Relaxed structures from a DFT study of amorphous Ta36Si24N40; melt-quenched

They can include metastable forms, forms that only their symmetry keeps from distorting, and reference structures, such as a clean host or a free molecule. Many lattices were held, and may come from another functional. Learned potentials proposed many of the starting structures, and made any amorphous part.

A cell of the glass (56 N, 34 Si and 50 Ta atoms), relaxed in PBEsol with its volume free:
140
Lattice="12.305 0 0 0 12.305 0 0 0 12.305" pbc="T T T"
Ta 10.405 1.947 0.124
N 9.51 6.362 0.173
Si 10.946 5.492 0.526
Si 9.682 8.083 0.531
N 1.992 7.691 0.696
Ta 7.669 0.416 0.845
N 6.188 6.126 0.835
Si 3.389 0.295 0.945
N 7.984 8.484 0.872
Si 1.407 10.896 0.861
Ta 6.543 10.091 0.99
Ta 4.016 7.013 1.114
Si 3.911 9.978 1.078
Ta 5.548 2.21 1.169
Ta 1.13 6.069 1.415
Ta 0.816 0.996 1.452
N 11.058 0.887 1.719
Si 1.485 3.55 1.78
Si 3.816 4.367 1.919
Ta 7.04 4.486 1.877
Si 11.394 9.243 1.86
Si 9.026 2.861 2
N 11.446 5.698 2.139
N 8.101 11.11 2.094
Ta 6.824 7.337 2.339
Ta 10.073 11.534 2.375
Ta 1.747 8.787 2.514
Si 5.218 0.055 2.734
N 6.561 9.287 3.022
N 0.994 2.359 3.073
Ta 2.798 11.368 3.097
Si 7.366 1.754 3.237
N 7.921 5.72 3.248
Si 0.269 11.206 3.164
Ta 3.146 1.906 3.262
N 1.185 6.929 3.303
N 5.01 6.854 3.259
Si 5.474 3.219 3.534
Ta 4.616 8.903 3.522
Ta 10.975 1.849 3.578
Si 7.758 10.355 3.678
Ta 3.053 6.241 3.879
Si 9.892 9.242 3.932
N 9.727 0.273 4.068
Ta 11.931 5.687 4.051
Ta 9.093 4.141 4.192
Si 8.745 7.073 4.194
N 2.858 9.571 4.29
N 11.148 3.765 4.36
Si 12.191 8.845 4.5
Ta 6.114 5.493 4.668
N 2.563 0.092 4.81
N 1.366 4.9 4.803
N 9.965 6.04 4.906
Si 5.963 0.405 4.984
Ta 0.763 2.995 5.042
N 11.969 1.176 5.214
N 2.803 2.679 5.339
N 4.179 5.111 5.27
N 7.384 7.094 5.263
Ta 10.906 11.32 5.342
N 12.079 7.349 5.449
N 5.304 8.805 5.472
Ta 1.469 10.608 5.461
Ta 8.44 1.147 5.619
N 2.524 6.966 5.849
Si 7.289 11.022 5.935
Ta 4.777 3.266 6.039
Si 3.096 1.085 6.053
N 4.825 1.083 6.221
Si 10.511 7.158 6.228
Si 7.675 3.527 6.305
Ta 3.512 8.683 6.271
Si 9.384 9.235 6.408
Ta 2.542 4.894 6.47
Ta 6.914 8.314 6.633
N 9.913 0.328 6.668
N 6.281 4.605 6.669
N 0.039 11.393 6.839
N 0.291 3.134 7.065
N 2.821 10.43 7.137
Ta 11.63 1.149 7.206
Ta 0.998 7.24 7.16
N 2.215 0.941 7.493
Ta 6.376 1.004 7.632
N 3.388 3.369 7.78
N 6.906 6.843 8.001
N 3.83 7.838 8.046
N 10.345 2.499 8.159
Si 11.432 3.839 8.198
Si 10.904 6.074 8.203
Ta 1.495 11.58 8.193
Ta 8.885 11.757 8.194
N 2.042 5.808 8.275
Ta 1.69 2.585 8.609
Ta 6.626 4.884 8.658
N 6.409 2.629 8.921
Ta 8.547 2.712 8.944
Si 9.133 9.324 8.96
Ta 3.433 9.633 8.97
N 6.931 11.98 8.969
N 0.254 0.841 9.138
Ta 8.445 6.84 9.229
N 8.702 4.667 9.269
Si 0.817 8.613 9.414
Ta 4.374 2.836 9.554
N 0.217 3.906 9.569
N 4.799 4.989 9.627
Ta 3.523 6.583 9.564
N 4.568 0.766 9.738
N 5.206 10.03 9.741
Si 11.054 12.216 9.68
Ta 0.723 6.015 9.932
Si 10.93 7.932 9.931
N 2.432 11.15 10.023
N 7.938 8.627 10.226
Ta 7.053 10.483 10.338
N 2.368 2.321 10.447
Ta 6.432 1.108 10.588
N 7.106 5.888 10.647
Si 9.005 0.633 10.715
N 11.943 11.307 10.798
Ta 1.385 0.329 10.985
Ta 4.302 11.536 10.999
Si 4.718 8.646 11.144
Ta 8.786 4.785 11.301
N 5.153 2.739 11.491
N 10.567 8.748 11.463
Ta 0.528 3.625 11.574
Ta 2.231 9.069 11.587
Ta 5.35 4.858 11.718
Ta 6.865 7.599 11.688
Si 11.927 9.849 11.7
N 12.29 1.612 11.79
Si 2.741 5.176 11.795
N 0.053 5.865 11.89
N 6.31 11.697 11.89
N 10.711 3.948 12.044
Si 7.775 2.77 12.159
Ta 3.151 2.609 12.286

A cell of the glass (56 N, 34 Si and 50 Ta atoms), relaxed in PBEsol with its volume free:
140
Lattice="12.4007 0 0 0 12.4007 0 0 0 12.4007" pbc="T T T"
Ta 12.16 3.907 0.116
Si 2.938 1.309 0.302
N 10.695 10.847 0.307
N 11.243 7.511 0.417
Si 5.054 9.047 0.356
N 8.398 8.363 0.483
Si 0.512 1.256 0.586
Ta 7.595 0.97 0.828
N 8.18 3.032 0.948
Si 4.167 4.332 0.878
Si 3.998 6.744 0.936
N 6.679 11.352 0.963
N 10.405 4.582 1.065
N 7.003 5.636 1.289
Si 2.06 11.023 1.407
Ta 4.614 11.658 1.369
Ta 10.07 2.394 1.63
N 9.314 0.493 1.727
N 0.623 5.2 1.708
Ta 1.919 3.554 1.774
Ta 11.111 12.108 1.752
Ta 11.385 6.365 1.925
Ta 4.733 2.158 2.204
Ta 8.642 4.69 2.152
Si 8.512 8.398 2.243
Ta 1.884 6.583 2.644
N 8.994 9.981 2.642
Ta 2.233 0.769 2.823
Si 12.332 2.013 2.823
N 9.449 6.979 2.76
Ta 4.876 8.318 2.79
Ta 6.937 10.676 2.781
Ta 5.799 5.43 2.95
N 0.091 7.536 3.095
N 6.961 8.48 3.109
N 4.904 10.502 3.158
N 11.585 10.898 3.213
Si 6.514 0.751 3.354
N 9.34 3.103 3.362
Si 3.398 4.832 3.633
Ta 2.924 10.367 3.609
N 2.913 8.286 3.662
N 7.668 5.366 3.94
Ta 12.181 9.28 4.041
Si 2.955 2.704 4.225
Ta 9.74 10.871 4.213
Si 6.014 3.065 4.378
Si 8.917 6.475 4.374
Si 4.375 0.746 4.558
N 2.185 5.861 4.602
N 2.814 12.172 4.653
N 1.298 10.039 4.908
N 7.752 10.799 4.893
Ta 8.656 3.738 5.021
N 10.022 5.334 5.029
N 9.699 0.396 5.093
Si 8.132 1.203 5.138
Si 0.19 2.597 5.097
Si 5.178 7.131 5.12
Ta 6.943 8.929 5.144
Si 2.897 7.365 5.178
N 10.599 9.357 5.25
N 8.476 7.664 5.53
Si 5.289 4.943 5.715
Ta 6.234 11.823 5.729
N 5.365 9.95 5.924
Ta 2.173 1.116 6.142
Ta 1.892 4.167 6.135
Si 10.763 1.287 6.173
Si 9.879 8.233 6.377
Ta 11.172 4.774 6.515
Ta 4.545 2.551 6.647
N 10.019 2.943 6.59
N 2.174 8.02 6.594
N 3.824 4.698 6.699
Ta 1.485 10.029 6.819
N 0.625 5.501 6.859
N 10.87 6.924 6.925
Si 6.842 4.074 7.217
N 1.251 11.991 7.165
Si 7.031 1.702 7.255
Ta 6.228 6.891 7.594
Ta 0.359 7.349 7.554
Si 4.973 10.083 7.577
N 3.546 1.123 7.797
N 12.367 9.427 7.849
N 5.876 11.562 7.783
Si 0.605 2.608 7.942
N 9.461 8.802 7.93
N 3.243 10.166 7.908
Ta 12.049 0.281 8.258
Si 3.33 5.163 8.346
N 7.992 6.627 8.385
Ta 3.303 7.985 8.42
N 5.474 8.714 8.531
Si 9.435 0.246 8.617
N 10.834 4.85 8.56
Ta 10.433 2.785 8.652
N 2.05 6.442 8.753
N 4.633 6.374 8.845
Si 7.37 11.364 8.826
Ta 2.65 12.017 8.843
Ta 9.868 6.776 9.02
Ta 5.231 0.697 9.062
Ta 2.985 2.768 9.115
Ta 0.426 4.946 9.126
Ta 7.698 8.75 9.159
Ta 10.874 9.662 9.165
N 11.976 7.047 9.349
N 10.677 11.578 9.441
N 8.81 3.427 9.606
Ta 7.467 4.926 9.616
Si 5.565 3.116 9.739
N 0.999 12.114 9.895
Ta 7.768 1.654 9.991
N 4.313 11.538 10.144
N 9.444 8.571 10.316
Ta 0.861 1.731 10.432
N 3.269 8.531 10.402
Ta 5.304 7.705 10.496
Ta 4.361 5.09 10.767
N 9.218 5.757 10.773
N 12.035 9.301 10.806
N 0.139 5.273 11.138
N 6.251 5.803 11.13
Ta 0.086 7.255 11.232
Si 2.651 7.019 11.276
Ta 6.222 11.522 11.292
N 7.909 0.243 11.425
Si 10.88 1.727 11.396
Ta 3.32 10.376 11.424
Ta 12.177 11.379 11.389
Si 2.335 3.635 11.592
Ta 9.263 3.837 11.617
Si 7.188 9.118 11.751
Si 5.211 1.541 11.926
Ta 10.325 9.069 12.025
Ta 7.849 6.478 12.074
N 1.474 10.658 12.213
Ta 6.536 3.865 12.384

A cell of the glass (56 N, 34 Si and 50 Ta atoms), relaxed in PBEsol with its volume free:
140
Lattice="12.1836 0 0 0 12.1836 0 0 0 12.1836" pbc="T T T"
Si 9.061 0.324 0.041
N 2.411 0.162 0.081
Si 2.274 7.092 0.052
N 11.97 0.568 0.238
N 2.867 2.937 0.32
Si 6.254 3.302 0.323
N 8.054 6.925 0.336
N 5.584 8.193 0.272
Si 2.635 9.249 0.43
Ta 6.163 6.171 0.743
Ta 0.92 11.092 0.688
Ta 11.881 8.426 0.897
N 0.04 3.698 1.111
Si 8.422 10.397 1.107
N 5.169 4.31 1.194
Si 7.316 1.529 1.35
N 11.28 10.292 1.424
Ta 3.85 11.325 1.357
Ta 10.87 0.103 1.893
N 9.029 5.239 1.931
N 10.284 2.104 2.019
Ta 1.79 3.329 1.963
Si 2.502 5.757 2.064
Ta 6.227 9.262 2.094
Ta 8.515 7.453 2.237
Si 6.105 11.923 2.32
Ta 10.585 4.108 2.394
Si 3.757 8.897 2.46
N 9.101 11.265 2.536
Si 2.431 0.85 2.58
Si 0.395 6.702 2.57
N 10.506 7.808 2.564
Si 1.183 9.083 2.976
Ta 4.537 4.659 3.14
Si 5.351 7.094 3.186
Ta 10.327 9.709 3.218
Ta 8.84 1.893 3.439
N 7.97 9.171 3.378
N 11.604 5.573 3.519
Si 0.988 11.377 3.51
Si 6.231 2.643 3.605
Ta 7.789 4.831 3.554
N 11.443 11.657 3.884
N 1.236 3.02 3.958
Si 4.724 10.575 3.96
Ta 2.732 7.357 4.078
Ta 7.707 11.131 4.111
Si 3.112 2.579 4.168
N 9.457 3.653 4.18
N 8.446 6.667 4.27
Ta 1.206 5.028 4.514
Ta 10.463 7.027 4.663
Si 5.57 0.635 4.823
Ta 7.066 8.112 4.932
N 8.99 0.413 4.952
Ta 2.959 0.055 5.06
N 10.233 9.036 5.139
Si 10.722 0.214 5.266
Si 5.484 5.835 5.332
Si 2.571 9.66 5.471
Si 0.692 7.728 5.572
Si 6.603 3.58 5.761
Si 3.508 4.37 5.819
Si 4.485 8.259 5.782
N 7.496 10.065 5.842
N 11.254 1.789 5.875
Ta 1.022 2.518 5.964
N 0.024 4.37 5.972
N 10.042 5.718 6.156
Ta 10.308 3.656 6.289
Ta 7.998 5.718 6.324
N 1.547 0.618 6.461
N 8.184 3.59 6.572
Ta 5.566 10.595 6.582
N 10.879 11.418 6.712
Ta 2.676 6.594 6.981
N 7.584 7.674 7.017
Ta 10.749 9.192 7.021
Ta 8.614 11.917 7.025
Si 4.422 0.836 7.153
Ta 0.982 11.011 7.166
Si 4.912 3.2 7.309
Ta 11.732 6.117 7.368
Si 7.634 9.352 7.404
Si 8.279 2.218 7.638
Ta 5.532 7.026 7.803
Ta 10.74 1.154 7.942
N 1.446 2.923 7.906
Si 0.878 8.525 7.861
N 9.073 10.054 8.025
N 1.508 5.463 8.096
N 10.995 4.295 8.193
N 10.194 7.479 8.204
Ta 3.277 9.299 8.158
Si 6.451 0.066 8.313
N 6.889 5.566 8.277
N 2.538 11.189 8.549
Ta 1.85 1.123 8.626
N 0.168 0.035 8.685
N 3.704 7.137 8.785
Ta 8.291 7.034 9.003
Si 5.898 9.675 9.129
N 7.816 2.904 9.264
Ta 0.66 4.081 9.416
Ta 4.974 1.939 9.569
Ta 9.774 3.7 9.565
N 6.36 7.961 9.58
Ta 1.773 6.888 9.731
N 12.048 6.16 9.84
N 6.4 0.63 9.998
Ta 8.556 1.011 9.96
N 10.564 1.752 9.981
Ta 6.731 4.582 10.044
N 4.335 9.639 9.951
Ta 9.144 10.449 10.003
N 3.286 1.14 10.147
N 8.763 5.425 10.084
Ta 10.984 7.839 10.122
N 11.152 10.031 10.186
N 7.05 10.298 10.332
N 9.002 8.376 10.393
N 0.906 2.15 10.512
Ta 11.524 12.078 10.481
Ta 3.034 11.129 10.572
N 1.971 4.859 10.688
Ta 4.439 7.666 10.8
Si 0.685 9.567 10.768
N 5.345 3.21 10.983
N 5.22 5.796 10.987
N 11.069 4.202 11.053
Si 2.293 1.714 11.496
Ta 7.418 8.705 11.697
N 4.678 11.458 11.716
Ta 6.584 11.618 11.818
Ta 11.063 2.351 12.04
N 7.426 4.487 12.013
Ta 3.591 4.784 12.033
N 10.855 6.928 12.014
Ta 9.427 5.366 12.136
Ta 0.226 5.459 12.052
